Relaxed point defects in Sc8CN3 (R-3m)

Each is one defect in a periodic cell, named by the atoms that it adds and removes. Nearby atoms may have rearranged, and its site needn't be the most stable one. Unless it was free, the lattice is the bulk crystal's, which may come from another functional.

One interstitial Se atom (C6N18Sc48Se), relaxed in r2SCAN with the lattice free:
73
Lattice="-9.7681 -5.6409 0.0081 -0.0004 -11.281 0.0096 -3.2596 -1.8894 10.8644" pbc="T T T"
Sc -1.701 -12.189 1.111
Sc -9.772 -9.479 1.098
Sc -8.077 -6.549 1.112
Sc -9.773 -15.046 1.214
Sc -6.509 -15.038 1.213
Sc -8.153 -12.236 1.221
Sc -4.884 -12.225 1.221
Sc -6.528 -9.386 1.211
Sc -3.268 -9.399 1.203
Sc -4.892 -6.585 1.218
Sc -1.624 -6.596 1.214
Sc -3.248 -3.745 1.205
Se -9.774 -7.529 2.711
Sc -8.157 -14.103 4.21
Sc -9.776 -11.294 4.218
Sc -6.513 -11.3 4.221
Sc -3.253 -11.313 4.213
Sc -4.897 -8.474 4.204
Sc -1.628 -8.463 4.203
Sc -6.532 -5.673 4.21
Sc -3.272 -5.661 4.212
Sc -4.889 -2.834 4.197
Sc -9.777 -16.861 4.335
Sc -8.08 -8.51 4.313
Sc -1.703 -2.869 4.302
N -8.146 -12.235 5.437
N -4.892 -12.237 5.432
C -3.261 -9.416 5.429
N -4.893 -6.596 5.428
N -1.638 -6.595 5.427
C -6.523 -3.776 5.424
N -9.776 -15.011 5.487
N -1.654 -12.226 5.493
C -9.775 -9.441 5.502
N -6.487 -9.438 5.482
N -8.13 -6.586 5.493
N -3.297 -3.798 5.468
Sc -11.407 -15.983 6.698
Sc -8.146 -15.984 6.698
Sc -9.775 -13.161 6.664
Sc -6.517 -13.167 6.662
Sc -3.282 -13.174 6.677
Sc -11.421 -10.379 6.69
Sc -8.129 -10.38 6.695
Sc -4.887 -10.365 6.671
Sc -9.777 -7.524 6.697
Sc -6.501 -7.534 6.677
Sc -3.265 -7.525 6.656
Sc -4.896 -4.725 6.661
Sc -11.387 -17.85 9.607
Sc -9.776 -15.064 9.632
Sc -6.539 -15.055 9.612
Sc -11.402 -12.247 9.599
Sc -8.154 -12.224 9.618
Sc -4.911 -12.209 9.593
Sc -9.758 -9.414 9.611
Sc -6.523 -9.421 9.627
Sc -3.265 -9.428 9.625
Sc -8.144 -6.583 9.618
Sc -4.895 -6.604 9.591
Sc -3.263 -3.783 9.582
N -6.553 -13.15 10.807
C -3.265 -13.148 10.787
N -11.386 -10.362 10.796
N -3.264 -7.578 10.802
N -9.743 -7.51 10.811
N -4.91 -4.721 10.786
N -11.403 -15.994 10.861
C -9.779 -13.173 10.86
N -8.149 -10.352 10.856
N -4.895 -10.353 10.852
C -6.517 -7.532 10.856
N -8.147 -4.711 10.851
